Relaxed point defects in SrMg2P2 (P-3m1)

Each is one defect in a periodic cell, named by the atoms that it adds and removes. Nearby atoms may have rearranged, and its site needn't be the most stable one. Unless it was free, the lattice is the bulk crystal's, which may come from another functional.

Sr in place of one P atom (Mg20P19Sr11, charge +2, atomic moments summing to 0.3 μB), loosely relaxed in r2SCAN:
50
Lattice="6.4462 3.7217 7.2567 -4.2975 7.4435 7.2567 -4.2975 -7.4435 7.2567" pbc="T T T"
Mg 2.212 1.246 2.66
Mg -0.006 2.493 4.512
Mg -2.125 -1.246 4.603
P -2.132 1.224 5.342
P 2.149 1.273 5.293
Sr -1.675 -3.529 7.267
Sr -4.281 -0.015 7.292
Sr 0.048 0.074 7.26
Sr -2.097 3.643 7.284
Sr 2.159 3.712 7.289
Sr -4.253 6.963 7.266
Sr -4.344 -4.903 7.532
P -2.116 -1.266 9.245
P 2.162 -1.23 9.197
P -4.317 2.47 9.209
P 0.021 2.451 9.24
P 4.316 2.469 9.238
P -2.128 6.149 9.21
P 2.105 6.202 9.209
Mg 0.048 -2.459 10.042
Mg -2.164 1.243 9.962
Mg 2.165 1.251 9.977
Mg -4.263 4.93 9.998
Mg 0.001 4.926 9.977
Mg 4.215 4.945 10.008
Mg -4.3 -2.381 10.066
Mg 2.172 -1.217 11.72
Mg -4.349 2.5 11.81
Mg -0.007 2.48 11.835
Mg 2.14 6.148 11.843
Mg -2.089 6.232 11.808
Mg -6.454 -1.248 11.868
Mg -2.15 -1.242 11.866
P -4.296 -2.482 12.632
P -2.25 1.282 12.555
P 0.014 4.936 12.613
P -4.215 5.008 12.573
P 2.154 8.591 12.595
P 0.081 -2.423 12.743
P 2.153 1.172 12.729
P -6.525 1.283 12.704
Sr -0.48 0.257 14.495
Sr -2.104 3.784 14.536
Sr -0.025 7.398 14.528
Sr -4.391 0.022 14.573
P -4.197 2.526 16.518
P 0 2.485 16.505
Mg -0.002 4.958 17.226
Mg -2.147 1.22 17.288
Mg -4.287 2.491 19.118

Sr in place of one P atom (Mg20P19Sr11, charge +4, atomic moments summing to 0.2 μB), loosely relaxed in r2SCAN:
50
Lattice="6.4462 3.7217 7.2567 -4.2975 7.4435 7.2567 -4.2975 -7.4435 7.2567" pbc="T T T"
Mg -2.177 -1.29 4.49
P 2.06 1.252 5.167
Mg -0.194 2.383 5.177
P -2.267 1.165 5.305
Sr -2.071 -3.751 6.917
Sr -0.02 -0.133 7.265
Sr -2.309 3.648 7.299
Sr 2.209 3.731 7.285
P 0.018 2.448 9.038
P 2.12 -1.255 9.118
P 4.308 2.454 9.137
P -2.189 6.033 9.116
P 2.13 6.211 9.143
P -2.133 -1.24 9.196
P -4.345 2.296 9.171
Mg 0.088 -2.456 9.947
Mg 2.137 1.213 9.879
Mg -2.062 1.275 9.873
Mg -4.374 4.847 9.916
Mg -0.007 4.883 9.873
Mg 4.174 4.884 9.982
Sr -3.024 -3.844 10.128
Mg -1.576 8.168 10.052
Mg -4.341 -0.771 10.382
Mg -4.306 2.411 11.744
Mg -0.002 2.448 11.727
Mg -6.641 -1.386 11.825
Mg 2.153 -1.264 11.77
Mg -2.233 6.022 11.79
Mg 2.053 6.173 11.772
Mg -1.944 -1.201 11.902
P -4.287 -2.474 12.491
P -6.447 1.131 12.513
P -2.167 1.211 12.519
P 2.126 1.185 12.522
P -4.341 4.894 12.517
P -0.055 4.903 12.51
P 0.047 -2.51 12.591
P 2.043 8.608 12.582
Sr -4.312 -0.061 14.409
Sr 2.069 3.639 14.378
Sr -0.009 0.039 14.498
Sr -2.162 3.684 14.455
Sr -0.075 7.371 14.459
Sr 2.153 11.087 14.489
P -4.41 2.506 16.423
P -0.044 2.46 16.438
Mg -0.141 4.935 17.147
Mg -2.209 1.21 17.184
Mg -4.279 2.509 19.119

Mg in place of one P atom (Mg21P19Sr10, charge +1, atomic moments summing to 0.5 μB), loosely relaxed in r2SCAN:
50
Lattice="6.4462 3.7217 7.2567 -4.2975 7.4435 7.2567 -4.2975 -7.4435 7.2567" pbc="T T T"
Mg -2.136 -1.253 4.554
Mg -0.012 2.434 4.678
P 2.17 1.229 5.34
P -2.187 1.225 5.359
Sr -2.019 -3.688 7.135
Sr 0.031 -0.008 7.265
Sr -2.147 3.712 7.255
Sr 2.16 3.723 7.252
Mg -4.273 -4.962 9.035
P -2.133 -1.271 9.172
P 2.156 -1.241 9.19
P -4.297 2.478 9.159
P 0.002 2.468 9.156
P 4.324 2.504 9.169
P -2.15 6.179 9.166
P 2.095 6.217 9.171
Mg -2.151 1.239 9.923
Mg 2.157 1.24 9.938
Mg -0.016 4.945 9.927
Mg -4.29 4.959 9.94
Mg 0.035 -2.484 9.964
Mg -4.32 -2.179 10.031
Mg 4.069 4.896 10.045
Mg -1.926 8.578 10.003
Mg -2.112 -1.252 11.811
Mg -6.485 -1.238 11.824
Mg -4.294 2.474 11.769
Mg -0.001 2.487 11.776
Mg -2.149 6.182 11.815
Mg 2.095 6.22 11.83
Mg 2.16 -1.226 11.855
P -2.168 1.243 12.54
P -4.299 -2.488 12.559
P 0.01 -2.476 12.595
P -6.436 1.234 12.558
P 2.15 1.258 12.556
P -4.279 4.964 12.553
P -0.011 4.953 12.561
P 2.133 8.672 12.576
Sr -0.116 0.081 14.404
Sr 2.18 11.056 14.411
Sr -4.33 0.006 14.488
Sr -2.132 3.743 14.494
Sr 2.118 3.706 14.482
Sr -0.025 7.413 14.518
P -4.234 2.499 16.435
P -0.023 2.493 16.437
Mg -2.144 1.231 17.21
Mg -0.005 4.977 17.198
Mg -4.288 2.509 19.078

Mg in place of one P atom (Mg21P19Sr10, charge +3), loosely relaxed in r2SCAN:
50
Lattice="6.4462 3.7217 7.2567 -4.2975 7.4435 7.2567 -4.2975 -7.4435 7.2567" pbc="T T T"
Mg -2.112 -1.297 4.569
Mg -0.001 2.482 4.939
P -2.156 1.242 5.282
P 2.153 1.236 5.272
Sr -2.001 -3.647 7.126
Sr 0.043 -0.038 7.295
Sr -2.188 3.718 7.297
Sr 2.188 3.728 7.255
P 0.015 2.485 9.134
P 2.137 6.236 9.145
P -2.096 -1.253 9.167
P 2.171 -1.248 9.183
P -4.302 2.466 9.159
P 4.318 2.457 9.162
P -2.165 6.181 9.151
Mg -4.315 -4.948 9.3
Mg 2.145 1.225 9.939
Mg -2.137 1.258 9.915
Mg -4.294 4.932 9.938
Mg -0.002 4.951 9.918
Mg 0.052 -2.464 9.966
Mg -4.282 -1.995 10.06
Mg 3.874 4.723 10.065
Mg -1.726 8.442 10.053
Mg -6.507 -1.235 11.828
Mg -2.065 -1.232 11.821
Mg 2.172 -1.224 11.835
Mg -4.292 2.46 11.771
Mg 0.009 2.499 11.764
Mg -2.159 6.133 11.819
Mg 2.085 6.255 11.821
P -4.29 -2.474 12.541
P -2.152 1.253 12.533
P 0.002 4.959 12.547
P 0.041 -2.455 12.629
P -6.455 1.24 12.602
P 2.16 1.244 12.588
P -4.274 4.947 12.555
P 2.125 8.676 12.565
Sr -4.308 0.013 14.449
Sr -0.121 0.127 14.367
Sr 2.161 10.992 14.398
Sr -2.118 3.741 14.491
Sr 2.135 3.716 14.47
Sr -0.015 7.406 14.512
P -4.272 2.512 16.425
P -0.015 2.482 16.436
Mg -2.152 1.244 17.206
Mg 0 4.976 17.208
Mg -4.276 2.549 19.09

Mg in place of one P atom (Mg21P19Sr10, charge -1, atomic moments summing to 0.5 μB), relaxed in r2SCAN:
50
Lattice="6.4462 3.7217 7.2567 -4.2975 7.4435 7.2567 -4.2975 -7.4435 7.2567" pbc="T T T"
Mg -2.144 -1.242 4.564
Mg -0.032 2.5 4.575
P 2.153 1.239 5.316
P -2.177 1.231 5.367
Sr -2.023 -3.682 7.225
Sr -4.277 7.325 7.222
Sr -4.29 -0.024 7.265
Sr 0.007 0.007 7.259
Sr -2.141 3.708 7.26
Sr 2.164 3.732 7.256
Mg -4.255 -4.985 8.976
P -2.112 -1.208 9.2
P 2.155 -1.231 9.192
P -4.297 2.474 9.174
P 0.027 2.472 9.18
P 4.291 2.453 9.199
P -2.128 6.117 9.187
P 2.079 6.21 9.194
Mg -2.132 1.253 9.939
Mg -4.294 4.947 9.944
Mg -0.004 4.934 9.948
Mg -2.008 8.616 9.895
Mg 0.033 -2.47 9.972
Mg -4.314 -2.346 9.988
Mg 2.16 1.222 9.961
Mg 4.166 4.931 9.984
Mg -6.451 -1.224 11.816
Mg -2.14 -1.237 11.822
Mg -4.293 2.475 11.792
Mg 0.015 2.484 11.807
Mg -2.146 6.201 11.801
Mg 2.124 6.204 11.83
Mg 2.16 -1.24 11.897
P -6.418 1.238 12.546
P -4.302 -2.455 12.627
P -0.012 -2.487 12.581
P -2.153 1.256 12.561
P 2.153 1.254 12.577
P -4.275 4.968 12.561
P -0.006 4.955 12.592
P 2.156 8.665 12.569
Sr -4.325 0.035 14.522
Sr -0.084 0.051 14.49
Sr -2.14 3.719 14.523
Sr 0.003 7.447 14.512
P -0.02 2.526 16.439
P -4.192 2.512 16.46
Mg -2.115 1.241 17.209
Mg -0.01 4.973 17.21
Mg -4.29 2.491 19.064

Mg in place of one P atom (Mg21P19Sr10, charge -3), relaxed in r2SCAN:
50
Lattice="6.4462 3.7217 7.2567 -4.2975 7.4435 7.2567 -4.2975 -7.4435 7.2567" pbc="T T T"
Mg 0.028 2.473 4.503
Mg -2.152 -1.232 4.55
P -2.156 1.237 5.355
P 2.179 1.23 5.377
Sr -2.129 3.718 7.24
Sr -2.049 -3.658 7.274
Sr -4.282 -0.048 7.261
Sr 0.009 0.014 7.263
Sr 2.178 3.742 7.255
Mg -4.291 -4.959 8.885
P 2.15 -1.234 9.22
P -2.067 -1.141 9.196
P 4.282 2.382 9.204
P -4.297 2.463 9.179
P 0.033 2.493 9.177
P -2.138 6.111 9.208
P 2.061 6.216 9.206
Mg -4.26 -2.392 9.891
Mg -2.123 1.279 9.938
Mg -4.295 4.934 9.943
Mg 4.23 4.909 9.886
Mg -2.077 8.655 9.921
Mg 0.03 -2.473 9.974
Mg 2.155 1.211 9.965
Mg -0.01 4.944 9.952
Mg -6.425 -1.231 11.811
Mg -2.16 -1.231 11.808
Mg -4.305 2.475 11.803
Mg 0.017 2.49 11.813
Mg -2.145 6.211 11.816
Mg 2.15 6.186 11.815
Mg 2.147 -1.242 11.991
P -0.048 -2.501 12.547
P -4.296 -2.476 12.617
P -6.409 1.232 12.561
P -2.164 1.268 12.554
P 2.145 1.28 12.555
P -4.274 4.972 12.557
P 0.001 4.954 12.6
P 2.163 8.658 12.563
Sr -4.338 0.03 14.532
Sr -0.092 0.044 14.512
Sr -2.146 3.718 14.542
Sr 0.009 7.437 14.529
Sr 2.141 11.052 14.522
P -4.209 2.505 16.469
P -0.035 2.543 16.458
Mg -2.128 1.253 17.209
Mg -0.022 4.972 17.232
Mg -4.294 2.481 19.069

Mg in place of one P atom (Mg21P19Sr10, charge -2, atomic moments summing to 0.3 μB), relaxed in r2SCAN:
50
Lattice="6.4462 3.7217 7.2567 -4.2975 7.4435 7.2567 -4.2975 -7.4435 7.2567" pbc="T T T"
Mg 0.02 2.461 4.544
Mg -2.143 -1.233 4.56
P -2.164 1.235 5.369
P 2.178 1.223 5.377
Sr -2.043 -3.668 7.241
Sr -2.133 3.714 7.248
Sr 2.164 3.725 7.249
Sr -4.28 7.34 7.239
Sr -4.29 -0.03 7.257
Sr 0.011 0.002 7.267
Mg -4.258 -4.967 8.907
P -2.11 -1.196 9.198
P 2.155 -1.227 9.221
P -4.296 2.473 9.172
P 0.031 2.472 9.174
P 4.298 2.453 9.199
P -2.113 6.108 9.194
P 2.091 6.207 9.198
Mg -4.326 -2.375 9.935
Mg -2.133 1.258 9.933
Mg 0.005 4.931 9.948
Mg -4.284 4.951 9.938
Mg -2.056 8.617 9.927
Mg 0.032 -2.473 9.979
Mg 2.164 1.227 9.962
Mg 4.197 4.93 9.975
Mg -6.44 -1.226 11.808
Mg -2.161 -1.242 11.809
Mg -4.299 2.478 11.792
Mg 0.017 2.489 11.803
Mg -2.137 6.202 11.811
Mg 2.137 6.201 11.828
Mg 2.153 -1.234 11.977
P -2.16 1.262 12.548
P -4.303 -2.477 12.606
P -0.041 -2.496 12.568
P -6.405 1.231 12.552
P 2.151 1.283 12.558
P -4.272 4.97 12.551
P 0.001 4.954 12.594
P 2.162 8.666 12.562
Sr -4.332 0.03 14.525
Sr -0.098 0.062 14.479
Sr -2.16 3.728 14.53
Sr 0.014 7.444 14.527
P -0.041 2.54 16.438
P -4.215 2.504 16.47
Mg -2.128 1.248 17.206
Mg -0.017 4.977 17.223
Mg -4.297 2.483 19.073

One interstitial Mg atom (Mg39P38Sr19, charge +2), relaxed in r2SCAN:
96
Lattice="10.7437 -3.7217 -7.2567 -2.1488 11.1652 -7.2567 12.8925 0 7.2567" pbc="T T T"
P 10.659 6.255 -12.499
Mg 8.593 4.784 -11.875
Mg 8.594 7.447 -10.885
Mg 8.596 2.456 -9.956
Mg 15.066 6.212 -9.953
Mg 6.29 6.111 -9.891
Mg 10.904 6.117 -9.891
P 8.599 5.058 -9.268
P 6.532 8.637 -9.271
P 10.745 1.25 -9.177
P 12.957 4.932 -9.165
P 2.162 8.687 -9.182
Sr 8.581 0.014 -7.282
Sr 12.916 0.015 -7.286
Sr 15.071 3.708 -7.253
Sr 17.17 7.447 -7.283
Sr 6.423 3.711 -7.227
Sr 10.759 3.712 -7.231
Sr 4.279 7.436 -7.228
Sr 8.592 7.445 -7.193
Sr 12.913 7.445 -7.23
P 15.1 -1.202 -5.352
P 4.287 2.491 -5.323
P 8.596 2.476 -5.336
P 12.89 2.473 -5.329
P 17.203 2.497 -5.321
P 2.133 6.215 -5.324
P 6.443 6.204 -5.333
P 10.748 6.204 -5.335
P 15.052 6.203 -5.324
P 4.285 9.926 -5.332
P 8.591 9.93 -5.33
P 10.74 -1.332 -5.244
P 19.418 6.253 -5.244
Mg 8.435 -2.39 -4.622
Mg 13.049 -2.385 -4.622
Mg 19.324 1.228 -4.556
Mg 6.435 1.263 -4.561
Mg 10.744 1.27 -4.556
Mg 15.047 1.264 -4.564
Mg 17.168 4.95 -4.55
Mg 4.293 4.966 -4.559
Mg 8.599 4.966 -4.561
Mg 12.894 4.96 -4.56
Mg 2.169 8.672 -4.552
Mg 6.446 8.684 -4.558
Mg 10.742 8.686 -4.555
Mg 15.017 8.68 -4.561
Mg 6.427 -1.224 -2.705
Mg 15.064 -1.224 -2.706
Mg 19.338 -1.234 -2.695
Mg 4.302 2.483 -2.698
Mg 8.584 2.501 -2.702
Mg 12.908 2.499 -2.7
Mg 17.185 2.461 -2.692
Mg 2.161 6.186 -2.696
Mg 6.449 6.204 -2.702
Mg 10.748 6.201 -2.703
Mg 15.023 6.208 -2.695
Mg 8.597 9.927 -2.701
Mg 12.894 9.929 -2.699
Mg 10.746 -1.057 -2.638
P 12.814 -2.526 -2.013
P 17.179 -2.477 -1.933
P 2.153 1.244 -1.924
P 6.463 1.233 -1.933
P 15.028 1.229 -1.936
P 10.745 1.309 -1.913
P 19.342 1.254 -1.926
P 17.131 4.927 -1.905
P 4.308 4.957 -1.935
P 8.599 4.969 -1.941
P 12.892 4.967 -1.933
P 6.458 8.687 -1.929
P 10.749 8.683 -1.927
Sr 4.317 0.012 -0.029
Sr 8.594 0.022 0.028
Sr 12.897 0.024 0.032
Sr 17.16 0.019 -0.003
Sr 6.472 3.739 -0.015
Sr 10.744 3.724 0.001
Sr 15.016 3.709 0.015
Sr 8.591 7.424 -0.032
Sr 12.894 7.426 -0.028
P 15.029 -1.239 1.929
P 19.274 -1.204 1.908
P 8.596 2.482 1.934
P 12.888 2.479 1.941
P 10.742 6.141 1.915
Mg 6.465 1.24 2.696
Mg 10.74 1.246 2.703
Mg 15.039 1.244 2.701
Mg 12.903 4.947 2.703
Mg 12.889 2.482 4.561
P 10.74 1.243 5.336
Sr 12.896 0.003 7.193

P in place of one Mg atom (Mg37P39Sr19, charge +3), relaxed in r2SCAN:
95
Lattice="10.7437 -3.7217 -7.2567 -2.1488 11.1652 -7.2567 12.8925 0 7.2567" pbc="T T T"
P 10.731 6.2 -12.605
Mg 8.591 4.933 -11.841
Mg 6.511 6.17 -10.006
Mg 10.673 6.173 -10.007
Mg 15.034 6.207 -9.956
Mg 8.592 2.474 -9.945
P 6.749 8.859 -9.331
P 10.745 1.239 -9.151
P 8.592 4.966 -9.187
P 12.854 5.033 -9.192
P 2.215 8.673 -9.189
Sr 8.525 0.036 -7.296
Sr 12.952 0.044 -7.299
Sr 6.425 3.74 -7.254
Sr 15.055 3.742 -7.267
Sr 10.743 3.751 -7.284
Sr 17.161 7.43 -7.286
Sr 4.248 7.416 -7.173
Sr 8.594 7.415 -7.171
Sr 12.932 7.426 -7.181
P 15.042 -1.224 -5.343
P 4.277 2.49 -5.315
P 8.581 2.481 -5.343
P 12.899 2.485 -5.343
P 17.195 2.498 -5.326
P 2.141 6.213 -5.304
P 6.444 6.206 -5.321
P 10.745 6.207 -5.328
P 15.032 6.203 -5.32
P 19.34 6.197 -5.348
P 4.295 9.922 -5.331
P 8.596 9.931 -5.318
P 10.739 -1.237 -5.022
Mg 8.505 -2.53 -4.657
Mg 12.977 -2.525 -4.656
Mg 10.742 1.344 -4.653
Mg 6.409 1.259 -4.582
Mg 15.073 1.269 -4.585
Mg 8.601 4.956 -4.561
Mg 12.887 4.958 -4.561
Mg 17.186 4.976 -4.572
Mg 2.14 8.7 -4.56
Mg 15.048 8.675 -4.557
Mg 19.328 1.247 -4.548
Mg 4.29 4.964 -4.544
Mg 6.446 8.683 -4.54
Mg 10.748 8.685 -4.537
P 10.746 -1.235 -2.785
Mg 6.448 -1.165 -2.745
Mg 19.308 -1.234 -2.682
Mg 15.04 -1.146 -2.747
Mg 8.526 2.439 -2.747
Mg 12.965 2.446 -2.746
Mg 4.287 2.495 -2.689
Mg 17.209 2.518 -2.699
Mg 2.141 6.234 -2.683
Mg 6.459 6.19 -2.692
Mg 10.75 6.184 -2.695
Mg 15.045 6.19 -2.699
Mg 8.597 9.918 -2.683
Mg 12.915 9.921 -2.684
P 12.596 -2.297 -2.075
P 10.748 0.896 -2.071
P 17.113 -2.475 -1.935
P 2.142 1.241 -1.894
P 6.444 1.243 -1.926
P 19.328 1.25 -1.925
P 15.053 1.265 -1.926
P 8.633 4.894 -1.936
P 12.873 4.9 -1.932
P 4.301 4.981 -1.923
P 17.225 5.028 -1.936
P 6.45 8.676 -1.93
P 10.762 8.664 -1.922
Sr 4.319 -0.011 -0.026
Sr 17.17 0.013 0
Sr 6.464 3.731 0
Sr 15.038 3.731 0.02
Sr 8.59 7.422 -0.005
Sr 12.902 7.416 0.002
Sr 10.74 11.095 -0.044
Sr 8.565 0.018 0.086
Sr 12.925 0.028 0.096
Sr 10.747 3.769 0.087
P 15.043 -1.241 1.945
P 19.328 -1.232 1.916
P 8.591 2.482 1.945
P 10.745 6.193 1.941
P 12.882 2.486 1.95
Mg 6.43 1.238 2.698
Mg 10.738 1.246 2.732
Mg 15.036 1.247 2.723
Mg 12.898 4.963 2.722
Mg 12.885 2.482 4.586
P 10.732 1.244 5.365

One Mg vacancy (Mg37P38Sr19, charge -2), relaxed in r2SCAN:
94
Lattice="10.7437 -3.7217 -7.2567 -2.1488 11.1652 -7.2567 12.8925 0 7.2567" pbc="T T T"
P 10.739 6.226 -12.561
Mg 8.597 4.987 -11.805
Mg 8.599 2.495 -9.961
Mg 15.051 6.201 -9.962
Mg 6.408 6.22 -9.934
Mg 10.795 6.212 -9.933
P 10.744 1.243 -9.215
P 12.923 4.92 -9.187
P 8.603 4.964 -9.187
P 2.113 8.69 -9.19
P 6.34 8.621 -9.135
Sr 8.6 7.526 -7.391
Sr 10.749 -3.711 -7.256
Sr 8.606 -0.009 -7.254
Sr 12.884 -0.012 -7.253
Sr 6.463 3.715 -7.259
Sr 15.037 3.703 -7.254
Sr 4.287 7.44 -7.27
Sr 12.91 7.431 -7.273
Sr 10.744 3.693 -7.228
Sr 17.23 7.468 -7.23
P 10.744 -1.241 -5.544
P 15.021 -1.251 -5.311
P 4.296 2.477 -5.342
P 8.609 2.467 -5.313
P 12.878 2.463 -5.311
P 17.187 2.477 -5.332
P 2.14 6.199 -5.334
P 6.445 6.205 -5.339
P 10.743 6.198 -5.336
P 15.054 6.2 -5.325
P 19.347 6.228 -5.304
P 4.295 9.926 -5.332
P 8.59 9.92 -5.34
Mg 6.464 1.231 -4.56
Mg 15.023 1.222 -4.555
Mg 19.339 1.236 -4.573
Mg 4.302 4.959 -4.576
Mg 8.592 4.967 -4.579
Mg 12.896 4.953 -4.563
Mg 17.205 4.959 -4.557
Mg 2.145 8.687 -4.561
Mg 6.445 8.687 -4.59
Mg 10.738 8.681 -4.597
Mg 15.047 8.695 -4.565
Mg 8.769 -2.379 -4.421
Mg 12.718 -2.384 -4.421
Mg 10.743 1.038 -4.427
Mg 6.44 -1.282 -2.681
Mg 15.059 -1.3 -2.686
Mg 19.359 -1.248 -2.718
Mg 4.306 2.466 -2.714
Mg 8.633 2.516 -2.689
Mg 12.858 2.506 -2.688
Mg 17.179 2.459 -2.7
Mg 2.155 6.187 -2.707
Mg 6.443 6.216 -2.711
Mg 10.744 6.211 -2.712
Mg 15.048 6.212 -2.698
Mg 8.593 9.926 -2.721
Mg 12.882 9.926 -2.72
P 2.159 1.236 -1.966
P 10.738 8.69 -1.954
P 13.01 -2.552 -1.881
P 17.243 -2.49 -1.936
P 6.451 1.239 -1.941
P 15.038 1.222 -1.939
P 19.346 1.236 -1.947
P 10.745 1.362 -1.887
P 4.305 4.948 -1.948
P 17.175 4.923 -1.931
P 8.58 5.003 -1.939
P 12.908 4.998 -1.934
P 6.449 8.691 -1.937
Sr 12.821 -0.053 -0.139
Sr 8.665 -0.041 -0.137
Sr 4.279 0.015 0.025
Sr 17.202 -0.015 -0.006
Sr 6.442 3.707 -0.006
Sr 10.739 3.739 -0.019
Sr 15.031 3.705 -0.016
Sr 8.599 7.463 -0.004
Sr 12.879 7.47 -0.001
P 15.037 -1.245 1.911
P 19.361 -1.245 1.948
P 8.595 2.48 1.913
P 12.888 2.476 1.912
P 10.738 6.216 1.929
Mg 6.454 1.239 2.678
Mg 10.745 1.233 2.658
Mg 15.029 1.23 2.664
Mg 12.884 4.956 2.682
Mg 12.899 2.478 4.546
P 10.755 1.234 5.29
